Relaxed surfaces of VC4Ti2Mo2Rh3 (P63/mmc)

Miller indices refer to the conventional cell with roughly a = 2.9 Å, c = 36.9 Å. A slab's termination, or an adsorbate's site, needn't be the most stable one. Unless it was free, the lattice is the bulk crystal's, which may come from another functional.

A (0001) slab (8 C, 4 Mo, 6 Rh, 4 Ti and 2 V atoms, net moment 2.9 μB), relaxed in r2SCAN with the first 20 atoms held:
24
Lattice="2.9338 0 0 -1.4669 2.5408 0 0 0 49.4392" pbc="T T F"
C 0 0 10.663
Ti 1.467 0.847 11.969
C 0 1.694 13.249
V 0 0 14.444
C 1.467 0.847 15.64
Ti 0 1.694 16.919
C 0 0 18.226
Mo 1.467 0.847 19.455
Rh 0 0 21.539
Rh 1.467 0.847 23.659
Rh 0 0 25.78
Mo 1.467 0.847 27.864
C 0 0 29.093
Ti 0 1.694 30.399
C 1.467 0.847 31.679
V 0 0 32.874
C 0 1.694 34.07
Ti 1.467 0.847 35.349
C 0 0 36.655
Mo 0 1.694 37.885
Rh 0 0 7.409
Mo 0 1.694 9.421
Rh 0 0 39.978
Rh 0 1.694 42.043

A (0001) slab with H2O added as an adsorbate (24 C, 2 H, 12 Mo, 1 O, 18 Rh, 12 Ti and 6 V atoms, net moment 8.8 μB), relaxed in r2SCAN with the first 63 atoms held:
75
Lattice="0 5.0815 0 -4.4007 2.5408 0 0 0 49.4392" pbc="T T F"
Rh -2.934 1.694 6.147
Rh 0 1.694 6.147
Rh -1.467 4.235 6.147
Rh 0 0 8.211
Rh -1.467 2.541 8.211
Rh -2.934 5.082 8.211
Mo -2.934 1.694 10.304
Mo 0 1.694 10.304
Mo -1.467 4.235 10.304
C 0 0 11.534
C -1.467 2.541 11.534
C -2.934 5.082 11.534
Ti -1.467 0.847 12.84
Ti -2.934 3.388 12.84
Ti 0 3.388 12.84
C -2.934 1.694 14.12
C 0 1.694 14.12
C -1.467 4.235 14.12
V 0 0 15.315
V -1.467 2.541 15.315
V -2.934 5.082 15.315
C -1.467 0.847 16.51
C -2.934 3.388 16.51
C 0 3.388 16.51
Ti -2.934 1.694 17.79
Ti 0 1.694 17.79
Ti -1.467 4.235 17.79
C 0 0 19.096
C -1.467 2.541 19.096
C -2.934 5.082 19.096
Mo -1.467 0.847 20.326
Mo -2.934 3.388 20.326
Mo 0 3.388 20.326
Rh 0 0 22.409
Rh -1.467 2.541 22.409
Rh -2.934 5.082 22.409
Rh -1.467 0.847 24.53
Rh -2.934 3.388 24.53
Rh 0 3.388 24.53
Rh 0 0 26.651
Rh -1.467 2.541 26.651
Rh -2.934 5.082 26.651
Mo -1.467 0.847 28.734
Mo -2.934 3.388 28.734
Mo 0 3.388 28.734
C 0 0 29.964
C -1.467 2.541 29.964
C -2.934 5.082 29.964
Ti -2.934 1.694 31.27
Ti 0 1.694 31.27
Ti -1.467 4.235 31.27
C -1.467 0.847 32.549
C -2.934 3.388 32.549
C 0 3.388 32.549
V 0 0 33.745
V -1.467 2.541 33.745
V -2.934 5.082 33.745
C -2.934 1.694 34.94
C 0 1.694 34.94
C -1.467 4.235 34.94
Ti -1.467 0.847 36.22
Ti -2.934 3.388 36.22
Ti 0 3.388 36.22
C -4.4 2.54 37.536
C -1.467 2.54 37.523
C -2.934 5.081 37.536
Mo -2.929 1.696 38.771
Mo -0.005 1.696 38.771
Mo -1.467 4.229 38.769
Rh -1.467 2.553 40.799
Rh -2.935 5.077 40.778
Rh -4.4 7.618 40.778
H -2.231 1.744 43.181
H -0.703 1.744 43.181
O -1.467 2.339 43.178

A (0001) slab with H2O added as an adsorbate (24 C, 2 H, 12 Mo, 1 O, 18 Rh, 12 Ti and 6 V atoms, net moment 8.5 μB), relaxed in r2SCAN with the first 66 atoms held:
75
Lattice="0 5.0815 0 -4.4007 2.5408 0 0 0 49.4392" pbc="T T F"
Rh 0 0 6.159
Rh -1.467 2.541 6.159
Rh -2.934 5.082 6.159
Mo -2.934 1.694 8.171
Mo 0 1.694 8.171
Mo -1.467 4.235 8.171
C 0 0 9.413
C -1.467 2.541 9.413
C -2.934 5.082 9.413
Ti -1.467 0.847 10.719
Ti -2.934 3.388 10.719
Ti 0 3.388 10.719
C -2.934 1.694 11.999
C 0 1.694 11.999
C -1.467 4.235 11.999
V 0 0 13.194
V -1.467 2.541 13.194
V -2.934 5.082 13.194
C -1.467 0.847 14.39
C -2.934 3.388 14.39
C 0 3.388 14.39
Ti -2.934 1.694 15.669
Ti 0 1.694 15.669
Ti -1.467 4.235 15.669
C 0 0 16.976
C -1.467 2.541 16.976
C -2.934 5.082 16.976
Mo -1.467 0.847 18.205
Mo -2.934 3.388 18.205
Mo 0 3.388 18.205
Rh 0 0 20.289
Rh -1.467 2.541 20.289
Rh -2.934 5.082 20.289
Rh -1.467 0.847 22.409
Rh -2.934 3.388 22.409
Rh 0 3.388 22.409
Rh 0 0 24.53
Rh -1.467 2.541 24.53
Rh -2.934 5.082 24.53
Mo -1.467 0.847 26.614
Mo -2.934 3.388 26.614
Mo 0 3.388 26.614
C 0 0 27.843
C -1.467 2.541 27.843
C -2.934 5.082 27.843
Ti -2.934 1.694 29.149
Ti 0 1.694 29.149
Ti -1.467 4.235 29.149
C -1.467 0.847 30.429
C -2.934 3.388 30.429
C 0 3.388 30.429
V 0 0 31.624
V -1.467 2.541 31.624
V -2.934 5.082 31.624
C -2.934 1.694 32.82
C 0 1.694 32.82
C -1.467 4.235 32.82
Ti -1.467 0.847 34.099
Ti -2.934 3.388 34.099
Ti 0 3.388 34.099
C 0 0 35.405
C -1.467 2.541 35.405
C -2.934 5.082 35.405
Mo -2.934 1.694 36.635
Mo 0 1.694 36.635
Mo -1.467 4.235 36.635
Rh -0.002 0.018 38.728
Rh -1.452 2.53 38.728
Rh -2.942 5.077 38.723
Rh -4.373 4.25 40.834
Rh -1.475 4.223 40.782
Rh -2.949 6.774 40.782
H -0.384 0.581 43.174
O -0.251 1.54 43.198
H -1.15 1.901 43.184

A (0001) slab with NH3 added as an adsorbate (24 C, 3 H, 12 Mo, 1 N, 18 Rh, 12 Ti and 6 V atoms, net moment 6.8 μB), relaxed in r2SCAN with the first 66 atoms held:
76
Lattice="0 5.0815 0 -4.4007 2.5408 0 0 0 49.4392" pbc="T T F"
Rh 0 0 6.159
Rh -1.467 2.541 6.159
Rh -2.934 5.082 6.159
Mo -2.934 1.694 8.171
Mo 0 1.694 8.171
Mo -1.467 4.235 8.171
C 0 0 9.413
C -1.467 2.541 9.413
C -2.934 5.082 9.413
Ti -1.467 0.847 10.719
Ti -2.934 3.388 10.719
Ti 0 3.388 10.719
C -2.934 1.694 11.999
C 0 1.694 11.999
C -1.467 4.235 11.999
V 0 0 13.194
V -1.467 2.541 13.194
V -2.934 5.082 13.194
C -1.467 0.847 14.39
C -2.934 3.388 14.39
C 0 3.388 14.39
Ti -2.934 1.694 15.669
Ti 0 1.694 15.669
Ti -1.467 4.235 15.669
C 0 0 16.976
C -1.467 2.541 16.976
C -2.934 5.082 16.976
Mo -1.467 0.847 18.205
Mo -2.934 3.388 18.205
Mo 0 3.388 18.205
Rh 0 0 20.289
Rh -1.467 2.541 20.289
Rh -2.934 5.082 20.289
Rh -1.467 0.847 22.409
Rh -2.934 3.388 22.409
Rh 0 3.388 22.409
Rh 0 0 24.53
Rh -1.467 2.541 24.53
Rh -2.934 5.082 24.53
Mo -1.467 0.847 26.614
Mo -2.934 3.388 26.614
Mo 0 3.388 26.614
C 0 0 27.843
C -1.467 2.541 27.843
C -2.934 5.082 27.843
Ti -2.934 1.694 29.149
Ti 0 1.694 29.149
Ti -1.467 4.235 29.149
C -1.467 0.847 30.429
C -2.934 3.388 30.429
C 0 3.388 30.429
V 0 0 31.624
V -1.467 2.541 31.624
V -2.934 5.082 31.624
C -2.934 1.694 32.82
C 0 1.694 32.82
C -1.467 4.235 32.82
Ti -1.467 0.847 34.099
Ti -2.934 3.388 34.099
Ti 0 3.388 34.099
C 0 0 35.405
C -1.467 2.541 35.405
C -2.934 5.082 35.405
Mo -2.934 1.694 36.635
Mo 0 1.694 36.635
Mo -1.467 4.235 36.635
Rh -1.501 2.561 38.723
Rh 0 5.042 38.723
Rh -2.899 5.101 38.723
Rh -2.934 1.694 40.805
Rh 0 1.694 40.809
Rh -1.467 4.235 40.805
N 0 1.694 42.916
H 0 0.731 43.235
H -0.834 2.176 43.235
H -3.566 4.716 43.235

A (0001) slab with NH3 added as an adsorbate (24 C, 3 H, 12 Mo, 1 N, 18 Rh, 12 Ti and 6 V atoms, net moment 8.8 μB), relaxed in r2SCAN with the first 63 atoms held:
76
Lattice="0 5.0815 0 -4.4007 2.5408 0 0 0 49.4392" pbc="T T F"
Rh -2.934 1.694 6.147
Rh 0 1.694 6.147
Rh -1.467 4.235 6.147
Rh 0 0 8.211
Rh -1.467 2.541 8.211
Rh -2.934 5.082 8.211
Mo -2.934 1.694 10.304
Mo 0 1.694 10.304
Mo -1.467 4.235 10.304
C 0 0 11.534
C -1.467 2.541 11.534
C -2.934 5.082 11.534
Ti -1.467 0.847 12.84
Ti -2.934 3.388 12.84
Ti 0 3.388 12.84
C -2.934 1.694 14.12
C 0 1.694 14.12
C -1.467 4.235 14.12
V 0 0 15.315
V -1.467 2.541 15.315
V -2.934 5.082 15.315
C -1.467 0.847 16.51
C -2.934 3.388 16.51
C 0 3.388 16.51
Ti -2.934 1.694 17.79
Ti 0 1.694 17.79
Ti -1.467 4.235 17.79
C 0 0 19.096
C -1.467 2.541 19.096
C -2.934 5.082 19.096
Mo -1.467 0.847 20.326
Mo -2.934 3.388 20.326
Mo 0 3.388 20.326
Rh 0 0 22.409
Rh -1.467 2.541 22.409
Rh -2.934 5.082 22.409
Rh -1.467 0.847 24.53
Rh -2.934 3.388 24.53
Rh 0 3.388 24.53
Rh 0 0 26.651
Rh -1.467 2.541 26.651
Rh -2.934 5.082 26.651
Mo -1.467 0.847 28.734
Mo -2.934 3.388 28.734
Mo 0 3.388 28.734
C 0 0 29.964
C -1.467 2.541 29.964
C -2.934 5.082 29.964
Ti -2.934 1.694 31.27
Ti 0 1.694 31.27
Ti -1.467 4.235 31.27
C -1.467 0.847 32.549
C -2.934 3.388 32.549
C 0 3.388 32.549
V 0 0 33.745
V -1.467 2.541 33.745
V -2.934 5.082 33.745
C -2.934 1.694 34.94
C 0 1.694 34.94
C -1.467 4.235 34.94
Ti -1.467 0.847 36.22
Ti -2.934 3.388 36.22
Ti 0 3.388 36.22
C 0 0 37.517
C -1.467 2.541 37.537
C -2.934 5.082 37.537
Mo -2.942 1.699 38.766
Mo 0 1.684 38.766
Mo -1.459 4.239 38.766
Rh 0 0 40.815
Rh -1.467 2.541 40.779
Rh -2.934 5.082 40.779
N 0 0 43.044
H -0.828 0.478 43.381
H -3.573 3.019 43.381
H 0 4.126 43.381
